Relaxed structures from a DFT study of one H2 molecule in hydrogenated amorphous silicon carbide (SiC:H) with 42% H (modelled as Si40C44H60)

They can include metastable forms, forms that only their symmetry keeps from distorting, and reference structures, such as a clean host or a free molecule. Many lattices were held, and may come from another functional. Learned potentials proposed many of the starting structures, and made any amorphous part.

A cell of the film with one added H2 (44 C, 62 H and 40 Si atoms), relaxed in r2SCAN+rVV10:
146
Lattice="11.5108 0.0147 0.3365 0.017 11.3964 0.351 0.337 0.3487 11.2962" pbc="T T T"
C 2.868 0.777 0.28
H 0.66 6.529 0.332
H 7.405 1.236 0.374
Si 1.101 1.449 0.443
H 10.195 3.809 0.45
H 6.606 8.058 0.532
C 4.256 3.68 0.594
H 8.904 6.191 0.615
H 3.343 4.244 0.806
C 8.011 0.484 0.929
C 11.133 0.315 1.009
Si 10.322 8.079 0.973
H 5.343 10.139 1.105
Si 9.589 1.47 1.24
H 6.901 5.353 1.44
H 4.752 3.446 1.54
C 9.416 6.566 1.511
Si 1.669 8.914 1.707
H 10.171 5.804 1.763
C 1.037 2.513 1.995
H 1.776 3.327 2.021
C 5.244 10.5 2.136
H 1.903 5.705 2.208
Si 6.718 0.148 2.295
H 4.698 6.683 2.281
Si 3.568 11.425 2.254
H 6.676 8.427 2.388
C 11.218 8.901 2.446
H 6.199 1.538 2.506
H 11.564 2.996 2.457
H 7.762 4.257 2.503
C 7.16 5.177 2.494
H 9.628 1.978 2.643
Si 2.306 7.047 2.712
H 8.259 8.984 2.777
C 2.753 9.866 2.926
Si 11.015 10.681 2.875
H 6.232 4.976 3.022
Si 8.278 6.631 2.95
H 3.758 2.263 3.08
C 4.175 7.192 3.107
C 7.459 8.308 3.142
Si 4.42 9.11 3.211
C 3.343 1.266 3.275
H 9.634 10.861 3.374
Si 1.494 1.467 3.545
H 11.391 4.956 3.819
C 0.635 11.168 4.024
H 3.838 0.88 4.174
C 1.226 7.726 4.192
Si 10.867 8.089 4.216
H 4.105 4.791 4.301
H 1.879 5.074 4.301
C 7.289 11.006 4.37
C 9.374 6.639 4.469
Si 1.801 9.691 4.497
H 8.327 11.311 4.51
H 0.614 3.415 4.638
H 6.67 0.231 4.701
Si 4.506 6.181 4.696
Si 6.916 9.198 4.733
H 8.542 3.706 4.766
H 6.454 4.775 4.946
Si 10.452 5.238 4.946
H 10.004 2.756 5.03
C 5.068 9.254 4.95
H 9.783 0.43 5.084
C 1.227 2.611 5.056
H 2.215 3.076 5.191
Si 1.591 6.208 5.204
C 9.484 3.671 5.33
C 6.265 5.76 5.388
H 4.796 8.289 5.409
H 4.518 0.343 5.815
Si 7.973 6.571 5.823
C 10.587 9.161 5.782
Si 11.006 11.039 5.768
C 3.192 6.602 6.074
C 7.562 8.313 6.287
H 5.955 5.508 6.416
C 11.482 5.922 6.41
C 2.517 9.811 6.396
Si 4.397 10.267 6.36
H 8.265 11.475 6.53
Si 0.597 2.134 6.777
H 3.418 5.864 6.861
Si 9.069 9.148 6.907
Si 11.393 7.785 6.998
Si 2.323 8.04 7.016
C 11.547 0.348 7.066
Si 9.175 3.774 7.162
C 8.431 5.527 7.402
C 8.476 10.898 7.434
H 5.385 7.147 7.534
H 8.137 2.815 7.64
Si 0.256 4.925 7.627
H 7.423 5.231 7.75
Si 6.379 8.225 7.744
H 1.712 4.635 7.777
H 3.798 0.407 7.92
H 6.385 1.051 7.938
C 5.495 9.859 7.871
Si 1.533 10.781 7.857
C 10.812 3.342 8.015
C 10.004 8.076 8.239
H 4.501 2.99 8.409
Si 6.886 11.042 8.429
Si 9.982 11.398 8.421
C 2.853 0.309 8.473
Si 2.191 2.068 8.575
Si 8.873 6.718 8.789
C 2.718 7.785 8.826
H 4.86 9.831 8.767
H 2.556 6.712 9.01
H 3.785 7.964 9.005
C 3.675 3.09 9.127
H 11.451 5.795 9.131
H 3.436 4.157 9.205
C 7.322 7.652 9.295
Si 10.417 9.431 9.449
C 0.652 10.057 9.411
C 9.94 0.884 9.679
Si 10.692 2.605 9.774
H 6.636 6.933 9.775
C 0.929 2.025 9.923
H 9.342 5.953 9.977
Si 1.692 8.699 10.1
C 7.246 10.662 10.206
H 4.803 10.967 10.447
H 11.507 6.957 10.529
H 5.647 1.88 10.642
H 1.521 4.424 10.636
Si 7.705 8.902 10.649
Si 3.361 11.182 10.599
Si 4.302 2.506 10.837
H 1.651 5.129 10.847
H 6.393 11.039 10.771
Si 11.605 11.697 10.773
C 0.506 7.572 10.934
C 9.5 9.406 11.112
Si 8.798 11.228 11.055
H 8.913 3.663 11.223
C 9.951 3.321 11.339
H 5.264 4.69 11.324
C 2.77 9.553 11.314
H 3.7 8.976 11.48

A cell of the film with one added H2 (44 C, 62 H and 40 Si atoms), relaxed in r2SCAN+rVV10:
146
Lattice="11.5108 0.0147 0.3365 0.017 11.3964 0.351 0.337 0.3487 11.2962" pbc="T T T"
C 2.841 0.77 0.332
H 0.652 6.458 0.32
H 7.394 1.227 0.409
Si 1.078 1.445 0.492
H 10.233 3.781 0.508
C 4.043 3.743 0.639
H 6.603 8.035 0.573
H 3.089 4.281 0.679
H 8.897 6.176 0.652
C 7.998 0.477 0.97
Si 10.324 8.056 1.013
C 11.117 0.304 1.056
H 5.328 10.133 1.147
Si 9.577 1.458 1.288
H 6.857 5.381 1.48
C 9.408 6.549 1.55
H 4.394 3.58 1.662
Si 1.663 8.903 1.749
H 10.156 5.784 1.807
C 1.013 2.506 2.048
H 1.745 3.324 2.081
C 5.23 10.494 2.178
Si 6.703 0.146 2.335
H 1.89 5.695 2.26
H 4.69 6.675 2.323
Si 3.552 11.417 2.3
H 6.681 8.438 2.423
H 6.183 1.536 2.543
H 11.537 2.977 2.52
H 7.755 4.262 2.488
C 7.145 5.175 2.521
C 11.213 8.887 2.485
H 9.611 1.96 2.694
Si 2.298 7.037 2.755
H 8.265 8.977 2.83
Si 11.003 10.666 2.918
Si 8.269 6.625 2.987
C 2.742 9.855 2.97
H 3.753 2.245 3.147
H 6.232 4.95 3.067
C 4.168 7.184 3.149
C 7.457 8.306 3.183
C 3.328 1.251 3.327
Si 4.41 9.102 3.254
H 9.622 10.838 3.419
Si 1.479 1.456 3.593
H 11.391 4.956 3.86
C 0.623 11.155 4.068
H 3.814 0.853 4.226
C 1.219 7.715 4.236
H 4.099 4.783 4.344
H 1.874 5.061 4.349
Si 10.861 8.078 4.257
C 7.276 11.004 4.41
C 9.367 6.631 4.505
Si 1.791 9.681 4.541
H 8.313 11.313 4.55
H 6.654 0.226 4.741
H 0.61 3.409 4.687
Si 4.499 6.173 4.736
H 8.542 3.698 4.797
Si 6.909 9.194 4.773
H 6.448 4.767 4.986
Si 10.447 5.232 4.984
C 5.061 9.246 4.993
H 9.772 0.418 5.128
C 1.216 2.599 5.105
H 10.004 2.749 5.064
H 2.208 3.056 5.243
Si 1.585 6.198 5.249
C 9.483 3.664 5.363
C 6.259 5.754 5.426
H 4.791 8.281 5.451
C 10.579 9.149 5.824
Si 10.995 11.027 5.812
H 4.513 0.335 5.862
Si 7.968 6.566 5.858
C 3.186 6.594 6.117
C 7.555 8.307 6.326
C 2.509 9.804 6.44
Si 4.39 10.258 6.404
H 5.952 5.504 6.455
C 11.474 5.914 6.454
H 8.254 11.465 6.576
Si 0.583 2.121 6.824
H 3.415 5.857 6.904
Si 9.063 9.139 6.949
Si 11.387 7.776 7.04
C 11.537 0.335 7.111
Si 2.318 8.031 7.058
Si 9.168 3.768 7.194
C 8.428 5.522 7.43
C 8.468 10.888 7.479
H 5.38 7.136 7.574
H 8.123 2.81 7.661
Si 0.256 4.906 7.664
H 1.711 4.598 7.781
H 7.421 5.228 7.776
Si 6.374 8.215 7.784
C 5.488 9.849 7.917
Si 1.525 10.771 7.902
H 3.786 0.405 7.967
H 6.381 1.041 7.998
C 10.798 3.331 8.058
C 9.999 8.068 8.281
C 2.842 0.303 8.519
H 4.475 3.02 8.471
Si 6.879 11.029 8.477
Si 9.972 11.387 8.467
Si 2.173 2.059 8.624
Si 8.868 6.706 8.822
H 4.852 9.819 8.812
C 2.718 7.779 8.867
H 3.786 7.961 9.043
H 2.56 6.706 9.053
C 3.643 3.093 9.185
H 11.489 5.766 9.186
H 3.374 4.154 9.27
C 7.319 7.638 9.334
Si 10.41 9.421 9.493
C 0.645 10.045 9.457
C 9.928 0.874 9.724
H 6.91 3.787 9.691
Si 10.678 2.598 9.821
H 6.628 6.922 9.81
C 0.913 2.021 9.972
H 9.346 5.936 10.005
H 7.091 4.365 10.128
Si 1.69 8.687 10.143
C 7.24 10.643 10.253
H 11.487 6.976 10.535
H 4.796 10.991 10.497
Si 3.349 11.181 10.646
Si 7.703 8.884 10.692
H 5.615 1.946 10.772
H 6.385 11.016 10.819
Si 11.593 11.69 10.82
Si 4.244 2.528 10.91
C 0.504 7.546 10.964
Si 8.791 11.214 11.101
C 9.497 9.389 11.157
H 8.931 3.686 11.303
C 9.959 3.315 11.396
H 5.102 4.753 11.439
C 2.768 9.545 11.356
H 3.7 8.971 11.522

A cell of the film with one added H2 (44 C, 62 H and 40 Si atoms), relaxed in r2SCAN+rVV10:
146
Lattice="11.5108 0.0147 0.3365 0.017 11.3964 0.351 0.337 0.3487 11.2962" pbc="T T T"
C 2.858 0.793 0.235
H 0.659 6.477 0.229
H 7.399 1.237 0.321
Si 1.091 1.467 0.395
C 4.13 3.751 0.529
H 6.61 8.054 0.484
H 3.191 4.307 0.625
H 8.911 6.19 0.565
C 8.006 0.49 0.88
Si 10.33 8.075 0.923
C 11.127 0.328 0.963
H 5.337 10.149 1.056
Si 9.581 1.48 1.191
H 6.907 5.35 1.385
H 4.534 3.574 1.531
C 9.419 6.566 1.463
H 10.171 5.804 1.721
Si 1.668 8.924 1.657
C 1.028 2.529 1.95
H 1.764 3.344 1.982
C 5.238 10.511 2.086
Si 6.715 0.155 2.245
H 1.896 5.715 2.163
H 4.694 6.694 2.23
Si 3.562 11.437 2.206
H 6.678 8.44 2.335
H 11.553 3.004 2.419
C 7.159 5.178 2.441
C 11.218 8.909 2.394
H 6.196 1.547 2.457
H 7.759 4.257 2.459
H 9.617 1.99 2.594
Si 2.302 7.056 2.662
H 8.261 8.986 2.734
Si 11.011 10.689 2.825
Si 8.276 6.636 2.898
C 2.749 9.877 2.878
H 3.756 2.271 3.041
H 6.227 4.982 2.964
C 4.171 7.202 3.056
C 7.457 8.312 3.092
C 3.338 1.275 3.23
Si 4.415 9.12 3.162
H 9.63 10.865 3.325
Si 1.488 1.477 3.498
H 11.391 4.968 3.772
C 0.63 11.177 3.975
H 3.828 0.884 4.13
C 1.223 7.734 4.143
Si 10.865 8.098 4.166
H 4.108 4.802 4.253
H 1.877 5.081 4.254
C 7.287 11.009 4.318
C 9.372 6.649 4.418
Si 1.797 9.701 4.448
H 8.323 11.317 4.461
H 6.665 0.228 4.65
H 0.613 3.426 4.592
Si 4.505 6.195 4.645
H 8.539 3.718 4.715
Si 6.913 9.204 4.682
H 6.459 4.805 4.877
Si 10.449 5.248 4.897
C 5.065 9.262 4.901
H 9.778 0.438 5.036
H 5.975 2.488 4.954
C 1.222 2.619 5.01
H 10.001 2.766 4.977
H 2.212 3.08 5.148
Si 1.589 6.216 5.156
C 9.481 3.682 5.277
C 6.265 5.782 5.33
H 4.793 8.297 5.359
H 6.199 2.475 5.666
C 10.584 9.169 5.732
Si 11.002 11.047 5.719
H 4.509 0.349 5.768
Si 7.971 6.585 5.771
C 3.19 6.612 6.025
C 7.561 8.325 6.238
C 2.514 9.82 6.348
Si 4.394 10.274 6.312
H 5.957 5.51 6.354
C 11.479 5.932 6.363
H 8.259 11.487 6.484
Si 0.59 2.14 6.728
H 3.419 5.874 6.811
Si 11.391 7.795 6.949
Si 9.067 9.159 6.858
C 11.543 0.354 7.018
Si 2.322 8.049 6.967
Si 9.171 3.784 7.109
C 8.427 5.536 7.348
C 8.472 10.909 7.387
H 5.386 7.153 7.482
H 8.13 2.825 7.585
Si 0.261 4.924 7.573
H 1.716 4.618 7.691
H 7.418 5.243 7.695
Si 6.378 8.232 7.694
C 5.493 9.866 7.825
Si 1.531 10.79 7.809
H 3.792 0.424 7.872
H 6.381 1.056 7.909
C 10.805 3.349 7.964
C 10.002 8.085 8.189
C 2.849 0.324 8.425
H 4.475 3.064 8.37
Si 6.883 11.046 8.386
Si 9.978 11.405 8.374
Si 2.179 2.08 8.528
Si 8.872 6.725 8.735
H 4.856 9.837 8.72
C 2.723 7.796 8.775
H 2.563 6.723 8.961
H 3.79 7.976 8.951
C 3.644 3.119 9.088
H 11.491 5.782 9.096
H 3.364 4.176 9.186
C 7.322 7.655 9.245
Si 10.417 9.438 9.401
C 0.652 10.064 9.364
C 9.936 0.891 9.632
Si 10.685 2.615 9.725
H 6.636 6.935 9.723
C 0.92 2.042 9.877
H 9.35 5.957 9.919
Si 1.696 8.706 10.052
C 7.247 10.661 10.162
H 11.493 6.995 10.444
H 4.803 11.001 10.4
H 5.636 1.957 10.632
Si 7.708 8.902 10.601
Si 3.357 11.2 10.551
H 6.394 11.036 10.728
Si 11.602 11.71 10.727
Si 4.269 2.543 10.8
C 0.51 7.565 10.873
Si 8.799 11.229 11.009
C 9.504 9.405 11.064
H 8.902 3.671 11.174
C 9.94 3.33 11.288
H 5.177 4.748 11.295
C 2.773 9.566 11.264
H 3.705 8.992 11.432
H 10.521 4.167 11.696

A cell of the film with one added H2 (44 C, 62 H and 40 Si atoms), relaxed in r2SCAN+rVV10:
146
Lattice="11.2553 -0.079 0.1815 -0.0796 11.4437 -0.0946 0.1815 -0.0948 11.2771" pbc="T T T"
Si 0.399 6.779 0.037
C 0.792 2.993 0.051
H 6.094 7.761 0.103
C 2.007 5.895 0.343
C 6.628 2.82 0.369
C 1.695 0.092 0.606
H 9.584 5.564 0.572
H 1.775 8.851 0.682
H 3.259 3.566 0.877
Si 7.902 1.583 1.004
Si 1.915 4.181 0.985
H 2.701 6.466 0.968
H 4.344 9.981 1.003
C 9.374 2.809 1.088
H 4.46 1.685 1.208
H 6.396 3.508 1.197
Si 8.839 7.985 1.16
Si 11.018 11.252 1.202
H 7.586 5.803 1.314
Si 11.01 2.043 1.566
C 10.7 7.643 1.553
C 8.039 9.681 1.623
H 8.991 3.669 1.654
H 6.975 9.43 1.757
H 11.221 8.539 1.898
C 7.834 6.625 1.998
C 4.196 1.413 2.233
Si 2.378 0.74 2.257
H 6.886 7.014 2.383
H 10.682 6.962 2.417
H 5.4 10.367 2.515
H 4.263 7.341 2.685
C 7.408 0.956 2.772
C 0.875 1.859 2.826
H 4.028 4.188 2.768
C 1.484 4.634 2.781
H 0.433 4.98 2.757
H 8.375 6.199 2.853
Si 5.548 0.341 3.041
C 10.441 10.8 2.985
Si 8.5 10.889 3.033
H 2.085 5.507 3.054
H 3.965 7.876 3.113
Si 4.3 2.886 3.424
H 8.567 3.412 3.536
H 9.667 8.153 3.824
H 2.125 10.074 3.78
C 2.027 11.164 3.761
Si 1.444 3.179 3.919
Si 0.373 0.51 4.004
Si 7.549 2.416 3.951
Si 10.153 9.459 4.337
C 5.871 3.119 4.356
H 6.08 5.89 4.354
H 6.98 8.206 4.629
C 3 2.462 4.702
C 5.034 0.323 4.872
C 8.64 10.401 4.871
Si 3.16 0.582 5.122
H 9.798 4.695 5.109
H 3.3 5.435 5.129
H 5.22 10.78 5.162
Si 5.738 4.76 5.256
H 0.876 8.573 5.364
Si 5.864 1.792 5.72
C 7.811 1.859 5.726
Si 0.097 3.088 5.748
Si 7.616 9.075 5.662
H 10.221 6.644 5.8
C 11.202 9.007 5.832
C 10.97 1.079 5.927
C 3.952 4.98 5.889
Si 9.106 0.491 6.098
C 9.891 4.164 6.063
H 0.229 9.987 6.205
Si 3.243 3.29 6.331
H 4.416 8.31 6.543
Si 8.279 3.454 6.645
H 6.23 10.959 6.648
H 4.011 5.702 6.708
C 6.819 4.747 6.798
H 10.162 4.921 6.806
Si 10.21 7.705 6.837
C 6.565 9.951 6.836
C 2.575 0.26 6.942
H 2.507 8.986 6.915
C 1.475 3.08 7.098
C 8.408 8.103 7.136
C 4.788 2.365 7.171
Si 1.031 1.224 7.274
H 2.804 7.141 7.514
Si 5.245 8.993 7.569
Si 7.303 6.494 7.731
H 0.182 6.099 7.847
C 8.773 0.045 7.895
Si 2.633 10.096 7.876
H 8.662 2.941 7.985
H 1.255 3.619 8.03
Si 3.98 0.874 8.062
Si 5.786 3.691 8.089
Si 7.876 9.85 8.119
H 7.925 0.69 8.188
H 2.37 5.735 8.42
C 10.975 6.955 8.401
H 10.479 9.781 8.434
C 4.398 10.487 8.409
H 9.586 0.339 8.547
C 2.726 6.773 8.544
C 5.924 7.524 8.635
H 8.399 4.48 8.73
H 6.763 2.911 8.888
C 0.501 0.856 9.064
C 8.204 5.501 9.052
H 3.02 2.672 9.175
C 4.817 4.694 9.343
Si 4.467 6.531 9.307
Si 1.198 7.697 9.255
H 10.845 1.357 9.436
C 1.595 9.557 9.374
H 3.841 4.223 9.493
Si 11.262 10.451 9.506
C 3.309 1.707 9.616
H 10.157 3.069 9.582
Si 9.681 6.351 9.69
H 7.571 5.421 9.95
C 7.169 9.952 9.926
Si 5.357 10.586 10.018
H 9.288 8.609 10.083
Si 7.01 8.116 10.17
H 4.117 1.952 10.312
H 5.342 4.515 10.293
H 5.562 0.56 10.505
Si 1.711 1.371 10.497
C 8.813 7.742 10.539
H 2.63 5.762 10.627
H 4.38 6.894 10.733
H 7.299 3.308 10.861
Si 10.587 3.521 10.933
C 10.496 5.354 11.036
H 4.46 8.601 11.107
Si 2.436 9.857 11.075
C 10.272 10.351 11.074
H 5.874 2.349 11.24
C 4.289 9.678 11.229
H 10.424 9.288 11.289
Si 8.383 10.657 11.293

A cell of the film with one added H2 (44 C, 62 H and 40 Si atoms), relaxed in r2SCAN+rVV10:
146
Lattice="11.2553 -0.079 0.1815 -0.0796 11.4437 -0.0946 0.1815 -0.0948 11.2771" pbc="T T T"
C 0.78 2.995 0.064
Si 0.387 6.782 0.051
H 6.082 7.765 0.116
C 6.615 2.822 0.383
C 1.996 5.897 0.356
C 1.683 0.094 0.62
H 9.573 5.566 0.586
H 1.764 8.854 0.696
H 3.247 3.567 0.89
Si 7.89 1.587 1.017
Si 1.904 4.183 0.999
H 2.695 6.462 0.98
H 4.332 9.996 1.017
C 9.362 2.812 1.101
H 4.447 1.689 1.221
H 6.383 3.51 1.211
Si 8.825 7.986 1.173
Si 11.006 11.255 1.216
H 7.589 5.795 1.329
Si 10.998 2.045 1.579
C 10.686 7.644 1.567
C 8.026 9.683 1.637
H 8.979 3.671 1.667
H 6.962 9.432 1.771
H 11.207 8.54 1.914
C 7.817 6.627 2.01
C 4.184 1.417 2.246
Si 2.367 0.743 2.271
H 6.859 7.01 2.371
H 10.668 6.963 2.431
H 5.39 10.372 2.528
H 3.956 7.879 2.626
C 7.397 0.959 2.785
C 0.863 1.861 2.839
H 4.015 4.19 2.781
C 1.473 4.636 2.794
H 0.424 4.987 2.772
H 8.347 6.215 2.877
C 10.43 10.802 2.998
Si 8.489 10.891 3.046
Si 5.537 0.345 3.054
H 2.079 5.507 3.067
H 4.34 7.617 3.211
Si 4.287 2.889 3.437
H 8.556 3.416 3.549
H 9.655 8.155 3.838
H 2.119 10.077 3.792
C 2.015 11.167 3.774
Si 1.432 3.182 3.933
Si 0.362 0.511 4.017
Si 7.538 2.42 3.965
Si 10.141 9.461 4.35
C 5.859 3.123 4.369
H 6.062 5.896 4.368
H 6.967 8.208 4.643
C 2.989 2.464 4.715
C 5.023 0.327 4.884
C 8.628 10.404 4.884
Si 3.148 0.584 5.135
H 9.787 4.697 5.122
H 3.285 5.438 5.147
H 5.208 10.784 5.173
Si 5.724 4.763 5.27
H 0.865 8.577 5.377
Si 5.852 1.796 5.733
C 7.8 1.862 5.739
Si 7.604 9.078 5.675
Si 0.086 3.091 5.761
H 10.209 6.646 5.814
C 11.19 9.01 5.846
C 10.959 1.081 5.941
C 3.939 4.982 5.905
Si 9.094 0.493 6.111
C 9.88 4.167 6.077
H 0.216 9.99 6.218
Si 3.231 3.292 6.345
H 4.406 8.312 6.554
Si 8.268 3.457 6.659
H 3.999 5.702 6.726
H 6.217 10.962 6.66
C 6.807 4.75 6.811
H 10.151 4.924 6.82
C 6.553 9.954 6.849
Si 10.198 7.707 6.851
H 2.497 8.989 6.928
C 2.563 0.262 6.955
C 1.463 3.082 7.112
C 8.396 8.105 7.149
C 4.776 2.367 7.184
Si 1.02 1.226 7.287
H 2.792 7.145 7.528
Si 5.233 8.996 7.582
Si 7.292 6.497 7.745
C 8.762 0.047 7.908
H 0.17 6.101 7.861
Si 2.622 10.098 7.889
H 8.649 2.944 7.999
H 1.242 3.621 8.043
Si 3.969 0.877 8.075
Si 5.774 3.694 8.103
Si 7.864 9.852 8.132
H 7.913 0.693 8.202
H 2.359 5.738 8.432
C 10.963 6.958 8.414
H 10.468 9.783 8.448
C 4.387 10.489 8.422
H 9.575 0.341 8.56
C 2.714 6.775 8.558
C 5.912 7.527 8.648
H 8.385 4.482 8.745
H 6.751 2.915 8.902
C 0.489 0.858 9.077
C 8.191 5.504 9.066
H 3.008 2.674 9.188
Si 4.455 6.534 9.322
Si 1.186 7.699 9.269
H 10.834 1.359 9.45
C 4.803 4.697 9.356
C 1.584 9.559 9.388
H 3.825 4.227 9.499
Si 11.25 10.453 9.52
C 3.298 1.709 9.63
H 10.146 3.071 9.595
Si 9.67 6.353 9.703
C 7.158 9.955 9.94
H 7.558 5.425 9.964
Si 5.345 10.589 10.031
H 9.275 8.612 10.097
Si 6.997 8.118 10.184
H 4.105 1.955 10.325
H 5.323 4.514 10.309
H 5.55 0.562 10.518
Si 1.699 1.373 10.511
H 2.616 5.762 10.639
C 8.801 7.745 10.552
H 4.368 6.898 10.747
H 7.287 3.311 10.875
Si 10.575 3.523 10.946
C 10.485 5.356 11.049
H 4.452 8.606 11.13
Si 2.425 9.86 11.088
C 10.26 10.353 11.088
C 4.277 9.683 11.246
H 5.861 2.351 11.254
H 10.412 9.29 11.304
Si 8.371 10.659 11.307

A cell of the film with one added H2 (44 C, 62 H and 40 Si atoms), relaxed in r2SCAN+rVV10:
146
Lattice="11.2553 -0.079 0.1815 -0.0796 11.4437 -0.0946 0.1815 -0.0948 11.2771" pbc="T T T"
Si 0.395 6.78 0.039
C 0.792 2.992 0.052
H 6.088 7.763 0.106
C 2.005 5.897 0.345
C 6.629 2.82 0.372
C 1.694 0.091 0.607
H 9.583 5.561 0.578
H 1.758 8.851 0.682
H 3.264 3.569 0.867
Si 7.903 1.584 1.007
Si 1.918 4.18 0.981
H 2.701 6.465 0.971
H 4.331 9.967 1.011
C 9.375 2.809 1.091
H 4.461 1.681 1.208
H 6.395 3.507 1.2
Si 8.833 7.986 1.164
Si 11.017 11.252 1.206
H 7.607 5.789 1.328
Si 11.012 2.043 1.569
C 10.694 7.64 1.556
C 8.038 9.683 1.629
H 8.992 3.669 1.656
H 6.974 9.433 1.762
H 11.214 8.534 1.906
C 7.824 6.628 2.002
C 4.198 1.411 2.232
Si 2.38 0.737 2.259
H 6.859 7.009 2.352
H 10.674 6.955 2.418
H 5.405 10.366 2.517
C 7.411 0.956 2.775
C 0.878 1.855 2.827
H 4.034 4.183 2.765
C 1.495 4.628 2.778
H 0.448 4.986 2.76
H 8.347 6.229 2.88
Si 5.551 0.341 3.042
C 10.441 10.799 2.99
Si 8.501 10.89 3.038
H 2.105 5.495 3.052
Si 4.306 2.883 3.423
H 8.575 3.41 3.538
H 9.665 8.154 3.828
H 2.129 10.072 3.785
C 2.029 11.162 3.764
Si 1.449 3.175 3.919
Si 0.375 0.508 4.008
Si 7.556 2.414 3.954
Si 10.148 9.46 4.344
C 5.878 3.117 4.355
H 6.091 5.887 4.352
H 6.975 8.212 4.646
C 3.007 2.459 4.702
C 5.039 0.322 4.872
C 8.637 10.405 4.877
Si 3.164 0.58 5.123
H 9.805 4.699 5.107
H 3.348 5.403 5.082
H 5.224 10.779 5.16
Si 5.756 4.756 5.256
H 0.878 6.165 5.362
H 0.867 8.585 5.389
Si 5.87 1.791 5.722
C 7.818 1.862 5.73
Si 0.104 3.088 5.747
H 1.513 6.035 5.734
Si 7.609 9.086 5.675
H 10.136 6.662 5.813
C 11.187 9.01 5.845
C 10.973 1.079 5.931
C 3.971 4.973 5.877
Si 9.108 0.493 6.104
C 9.901 4.169 6.062
H 0.202 9.993 6.22
Si 3.251 3.288 6.329
H 4.413 8.317 6.546
Si 8.289 3.458 6.648
H 4.008 5.718 6.677
H 6.215 10.971 6.658
C 6.829 4.749 6.799
H 10.173 4.926 6.805
C 6.556 9.965 6.846
C 2.578 0.26 6.944
Si 10.186 7.718 6.853
H 2.505 8.988 6.917
C 1.482 3.08 7.097
C 4.793 2.363 7.172
C 8.394 8.123 7.161
Si 1.035 1.225 7.275
H 2.805 7.147 7.518
Si 5.24 8.999 7.576
Si 7.298 6.501 7.741
H 0.167 6.101 7.844
C 8.771 0.052 7.902
Si 2.63 10.097 7.88
H 8.674 2.947 7.988
H 1.26 3.621 8.027
Si 3.981 0.875 8.066
Si 5.791 3.692 8.088
Si 7.864 9.861 8.131
H 7.926 0.704 8.192
H 2.367 5.735 8.414
C 10.962 6.955 8.403
H 10.471 9.784 8.439
C 4.392 10.489 8.42
C 2.721 6.772 8.546
H 9.585 0.344 8.555
C 5.916 7.529 8.64
H 8.382 4.482 8.743
H 6.767 2.912 8.889
C 0.502 0.856 9.064
C 8.192 5.503 9.063
H 3.014 2.673 9.174
C 4.817 4.694 9.339
Si 4.463 6.53 9.309
Si 1.19 7.695 9.254
H 10.848 1.361 9.435
C 1.588 9.555 9.375
H 3.842 4.22 9.485
Si 11.257 10.453 9.509
C 3.308 1.711 9.617
H 10.156 3.069 9.584
Si 9.673 6.351 9.696
C 7.161 9.958 9.937
H 7.561 5.428 9.963
Si 5.347 10.584 10.031
H 9.282 8.611 10.088
Si 7.004 8.119 10.176
H 4.115 1.96 10.312
H 5.34 4.515 10.29
H 5.545 0.556 10.527
Si 1.711 1.37 10.498
C 8.807 7.745 10.543
H 2.627 5.768 10.628
H 4.377 6.887 10.736
H 7.301 3.311 10.866
Si 10.586 3.52 10.935
C 10.493 5.353 11.039
H 4.45 8.591 11.109
Si 2.428 9.853 11.077
C 10.269 10.352 11.078
H 5.876 2.349 11.24
C 4.279 9.667 11.237
H 10.421 9.289 11.292
Si 8.38 10.659 11.299
